Relaxed crystal structures

Cs2W2O7 (Cmce), relaxed in r2SCAN:
{"group": "Cmce", "cell": {"a": 7.405, "b": 14.705, "c": 16.7}, "sites": [["Cs", "8d", 0.2398, 0, 0], ["Cs", "8f", 0, 0.1612, 0.324], ["W", "8e", 0.25, 0.4072, 0.25], ["W", "8f", 0, 0.2699, 0.1035], ["O", "8f", 0, 0.1554, 0.0739], ["O", "8f", 0, 0.3809, 0.2759], ["O", "8f", 0, 0.3412, 0.0183], ["O", "16g", 0.2076, 0.4824, 0.1718], ["O", "16g", 0.1953, 0.2907, 0.1655]]}

Cs2W2O7 (C2/c), relaxed in r2SCAN:
{"group": "C2/c", "cell": {"a": 14.538, "b": 8.295, "c": 8.098, "beta": 91.2}, "sites": [["Cs", "8f", 0.1473, 0.6344, 0.3738], ["W", "8f", 0.1015, 0.1617, 0.3741], ["O", "4e", 0, 0.0778, 0.25], ["O", "8f", 0.1674, 0.0067, 0.4626], ["O", "8f", 0.0608, 0.2899, 0.5283], ["O", "8f", 0.1701, 0.28, 0.2469]]}

Cs2Mo2O7 (C2/c), relaxed in r2SCAN:
{"group": "C2/c", "cell": {"a": 14.434, "b": 8.232, "c": 8.132, "beta": 91.28}, "sites": [["Cs", "8f", 0.1463, 0.6371, 0.3666], ["Mo", "8f", 0.1018, 0.1629, 0.3692], ["O", "4e", 0, 0.0702, 0.25], ["O", "8f", 0.1718, 0.0129, 0.4551], ["O", "8f", 0.0606, 0.2914, 0.5209], ["O", "8f", 0.166, 0.2822, 0.2374]]}

Cs2Mo2O7 (Cmce), relaxed in r2SCAN:
{"group": "Cmce", "cell": {"a": 7.387, "b": 14.647, "c": 16.696}, "sites": [["Cs", "8d", 0.2401, 0, 0], ["Cs", "8f", 0, 0.1676, 0.3238], ["Mo", "8e", 0.25, 0.4111, 0.25], ["Mo", "8f", 0, 0.2708, 0.1027], ["O", "8f", 0, 0.1562, 0.0743], ["O", "8f", 0, 0.3836, 0.2766], ["O", "8f", 0, 0.3415, 0.0176], ["O", "16g", 0.205, 0.485, 0.1725], ["O", "16g", 0.1934, 0.2929, 0.1644]]}

Cs11Lu5W12O49 (R3m), relaxed in r2SCAN:
{"group": "R3m", "cell": {"a": 6.096, "c": 145.047}, "sites": [["Lu", "3a", 0, 0, 0], ["Lu", "3a", 0, 0, 0.0553], ["Lu", "3a", 0, 0, 0.1109], ["Lu", "3a", 0, 0, 0.1602], ["Lu", "3a", 0, 0, 0.2157], ["Cs", "3a", 0, 0, 0.0277], ["Cs", "3a", 0, 0, 0.0829], ["Cs", "3a", 0, 0, 0.1355], ["Cs", "3a", 0, 0, 0.1881], ["Cs", "3a", 0, 0, 0.2425], ["Cs", "3a", 0, 0, 0.2752], ["Cs", "3a", 0, 0, 0.3082], ["Cs", "3a", 0, 0, 0.7886], ["Cs", "3a", 0, 0, 0.8158], ["Cs", "3a", 0, 0, 0.9286], ["Cs", "3a", 0, 0, 0.6213], ["W", "3a", 0, 0, 0.6544], ["W", "3a", 0, 0, 0.7094], ["W", "3a", 0, 0, 0.7645], ["W", "3a", 0, 0, 0.8399], ["W", "3a", 0, 0, 0.895], ["W", "3a", 0, 0, 0.9621], ["W", "3a", 0, 0, 0.346], ["W", "3a", 0, 0, 0.4011], ["W", "3a", 0, 0, 0.4588], ["W", "3a", 0, 0, 0.479], ["W", "3a", 0, 0, 0.5366], ["W", "3a", 0, 0, 0.5883], ["O", "3a", 0, 0, 0.6423], ["O", "3a", 0, 0, 0.6975], ["O", "3a", 0, 0, 0.7525], ["O", "3a", 0, 0, 0.8519], ["O", "3a", 0, 0, 0.9071], ["O", "3a", 0, 0, 0.9742], ["O", "3a", 0, 0, 0.3579], ["O", "3a", 0, 0, 0.4131], ["O", "3a", 0, 0, 0.5246], ["O", "3a", 0, 0, 0.5762], ["O", "9b", 0.8263, 0.1737, 0.9917], ["O", "9b", 0.8286, 0.1714, 0.0466], ["O", "9b", 0.8279, 0.1721, 0.1018], ["O", "9b", 0.8279, 0.1721, 0.1692], ["O", "9b", 0.8274, 0.1726, 0.2244], ["O", "9b", 0.825, 0.175, 0.2911], ["O", "9b", 0.1716, 0.8284, 0.0088], ["O", "9b", 0.1714, 0.8286, 0.064], ["O", "9b", 0.1792, 0.8208, 0.1193], ["O", "9b", 0.1792, 0.8208, 0.1517], ["O", "9b", 0.1713, 0.8287, 0.207], ["O", "9b", 0.1756, 0.8244, 0.2594], ["O", "9b", 0.467, 0.533, 0.1355]]}

Rb4Ba5W7O28 (P-4), relaxed in r2SCAN:
{"group": "P-4", "cell": {"a": 5.714, "c": 24.652}, "sites": [["Rb", "1b", 0, 0, 0.5], ["Rb", "1d", 0.5, 0.5, 0.5], ["Rb", "2g", 0, 0.5, 0.6255], ["Ba", "1c", 0.5, 0.5, 0], ["Ba", "2g", 0, 0.5, 0.1267], ["Ba", "2e", 0, 0, 0.2539], ["W", "1a", 0, 0, 0], ["W", "2g", 0, 0.5, 0.8723], ["W", "2f", 0.5, 0.5, 0.2516], ["W", "2g", 0, 0.5, 0.3824], ["O", "4h", 0.1244, 0.2282, 0.0402], ["O", "4h", 0.625, 0.2257, 0.0869], ["O", "4h", 0.7281, 0.8719, 0.1675], ["O", "4h", 0.7234, 0.3623, 0.2119], ["O", "4h", 0.6398, 0.7168, 0.2921], ["O", "4h", 0.1427, 0.7166, 0.3434], ["O", "4h", 0.1946, 0.3471, 0.4276]]}

K4Ba5W7O28 (P-4), relaxed in r2SCAN:
{"group": "P-4", "cell": {"a": 5.673, "c": 24.246}, "sites": [["K", "1b", 0, 0, 0.5], ["K", "1d", 0.5, 0.5, 0.5], ["K", "2g", 0, 0.5, 0.6233], ["Ba", "1c", 0.5, 0.5, 0], ["Ba", "2g", 0, 0.5, 0.1298], ["Ba", "2e", 0, 0, 0.2598], ["W", "1a", 0, 0, 0], ["W", "2g", 0, 0.5, 0.8693], ["W", "2f", 0.5, 0.5, 0.2585], ["W", "2g", 0, 0.5, 0.3892], ["O", "4h", 0.1244, 0.2298, 0.0409], ["O", "4h", 0.6251, 0.2276, 0.0892], ["O", "4h", 0.7299, 0.8724, 0.1712], ["O", "4h", 0.7239, 0.3632, 0.2176], ["O", "4h", 0.6409, 0.7198, 0.2993], ["O", "4h", 0.1514, 0.716, 0.3502], ["O", "4h", 0.1933, 0.3393, 0.4345]]}

Cs2W2O7 (P21/c), relaxed in r2SCAN:
{"group": "P2_1/c", "cell": {"a": 8.192, "b": 15.581, "c": 7.198, "beta": 117.86}, "sites": [["Cs", "4e", 0.087, -0.04, 0.2783], ["Cs", "4e", 0.2912, 0.319, -0.0333], ["W", "4e", 0.7898, 0.2655, 0.5088], ["W", "4e", 0.4986, 0.0918, 0.1035], ["O", "4e", 0.2757, 0.0915, 0.0807], ["O", "4e", 0.7398, 0.2858, 0.2297], ["O", "4e", 0.6161, -0.0122, 0.1887], ["O", "4e", 0.9922, 0.2053, 0.5918], ["O", "4e", 0.8841, 0.1351, 0.1213], ["O", "4e", 0.6175, 0.1512, 0.3461], ["O", "4e", 0.5242, 0.1733, -0.0654]]}

Cs2Mo2O7 (P21/c), relaxed in r2SCAN:
{"group": "P2_1/c", "cell": {"a": 8.117, "b": 16.218, "c": 7.343, "beta": 118.33}, "sites": [["Cs", "4e", 0.0392, -0.0377, 0.2523], ["Cs", "4e", 0.3344, 0.3285, 0.065], ["Mo", "4e", 0.837, 0.2665, 0.6047], ["Mo", "4e", 0.5489, 0.1035, 0.2155], ["O", "4e", 0.3174, 0.0854, 0.1578], ["O", "4e", 0.7884, 0.285, 0.3394], ["O", "4e", 0.6658, 0.0093, 0.2514], ["O", "4e", 1.0388, 0.2083, 0.6958], ["O", "4e", 0.9252, 0.141, 0.231], ["O", "4e", 0.6539, 0.1574, 0.4582], ["O", "4e", 0.559, 0.1744, 0.0312]]}

Na4Ba5W7O28 (P-4), relaxed in r2SCAN:
{"group": "P-4", "cell": {"a": 5.615, "c": 22.821}, "sites": [["Na", "1b", 0, 0, 0.5], ["Na", "1d", 0.5, 0.5, 0.5], ["Na", "2g", 0, 0.5, 0.6117], ["Ba", "1c", 0.5, 0.5, 0], ["Ba", "2g", 0, 0.5, 0.1399], ["Ba", "2e", 0, 0, 0.2782], ["W", "1a", 0, 0, 0], ["W", "2g", 0, 0.5, 0.8605], ["W", "2f", 0.5, 0.5, 0.2808], ["W", "2g", 0, 0.5, 0.4104], ["O", "4h", 0.1239, 0.2321, 0.0438], ["O", "4h", 0.6247, 0.2315, 0.0958], ["O", "4h", 0.7329, 0.8749, 0.1829], ["O", "4h", 0.7232, 0.3679, 0.2358], ["O", "4h", 0.6433, 0.7275, 0.3229], ["O", "4h", 0.1673, 0.7171, 0.3709], ["O", "4h", 0.1892, 0.3289, 0.4574]]}

Rb4Ba5W7O28 (P2), relaxed in r2SCAN:
{"group": "P2", "cell": {"a": 11.243, "b": 12.862, "c": 5.713, "beta": 90.33}, "sites": [["Rb", "1a", 0, 0, 0], ["Rb", "2e", 0.2786, 0.0098, 0.4937], ["Rb", "1b", 0, 0.7468, 0.5], ["Ba", "2e", 0.2663, 0.2685, -0.006], ["Ba", "1a", 0, 0.5021, 0], ["Ba", "1c", 0.5, 0.527, 0], ["Ba", "1d", 0.5, 0.7601, 0.5], ["W", "1c", 0.5, 0.0114, 0], ["W", "1b", 0, 0.2436, 0.5], ["W", "1d", 0.5, 0.2846, 0.5], ["W", "2e", 0.2509, 0.5038, 0.5064], ["W", "2e", 0.2381, 0.7577, -0.0149], ["O", "2e", 0.6281, 0.0879, 0.0724], ["O", "2e", 0.4645, 0.9318, 0.242], ["O", "2e", 0.1007, 0.1607, 0.6559], ["O", "2e", 0.9239, 0.3174, 0.7174], ["O", "2e", 0.6145, 0.2037, 0.6107], ["O", "2e", 0.4379, 0.3568, 0.7394], ["O", "2e", 0.3612, 0.5878, 0.6295], ["O", "2e", 0.1351, 0.5747, 0.3725], ["O", "2e", 0.1851, 0.4242, 0.7298], ["O", "2e", 0.3199, 0.43, 0.2784], ["O", "2e", 0.361, 0.6955, 0.1311], ["O", "2e", 0.1312, 0.6659, 0.8875], ["O", "2e", 0.164, 0.8514, 0.1651], ["O", "2e", 0.2893, 0.8237, 0.7325]]}

Na4Ba5W7O28 (P2), relaxed in r2SCAN:
{"group": "P2", "cell": {"a": 11.077, "b": 12.039, "c": 5.571, "beta": 90.54}, "sites": [["Na", "1a", 0, 0, 0], ["Na", "2e", 0.2839, 0.0341, 0.4988], ["Na", "1b", 0, 0.7619, 0.5], ["Ba", "2e", 0.2546, 0.2798, -0.0232], ["Ba", "1a", 0, 0.54, 0], ["Ba", "1c", 0.5, 0.5474, 0], ["Ba", "1d", 0.5, 0.7963, 0.5], ["W", "1c", 0.5, 0.0377, 0], ["W", "1b", 0, 0.2251, 0.5], ["W", "1d", 0.5, 0.2782, 0.5], ["W", "2e", 0.2442, 0.5408, 0.4907], ["W", "2e", 0.2356, 0.8075, -0.0119], ["O", "2e", 0.6063, 0.1209, 0.1605], ["O", "2e", 0.4205, 0.9553, 0.2115], ["O", "2e", 0.1083, 0.1387, 0.6514], ["O", "2e", 0.9321, 0.3079, 0.7256], ["O", "2e", 0.622, 0.2021, 0.634], ["O", "2e", 0.4385, 0.3661, 0.726], ["O", "2e", 0.364, 0.6189, 0.6237], ["O", "2e", 0.1265, 0.6233, 0.3674], ["O", "2e", 0.1779, 0.4541, 0.7143], ["O", "2e", 0.3017, 0.4602, 0.2489], ["O", "2e", 0.3476, 0.7229, 0.1341], ["O", "2e", 0.1246, 0.7209, 0.8516], ["O", "2e", 0.1543, 0.9012, 0.1792], ["O", "2e", 0.3026, 0.8822, 0.748]]}
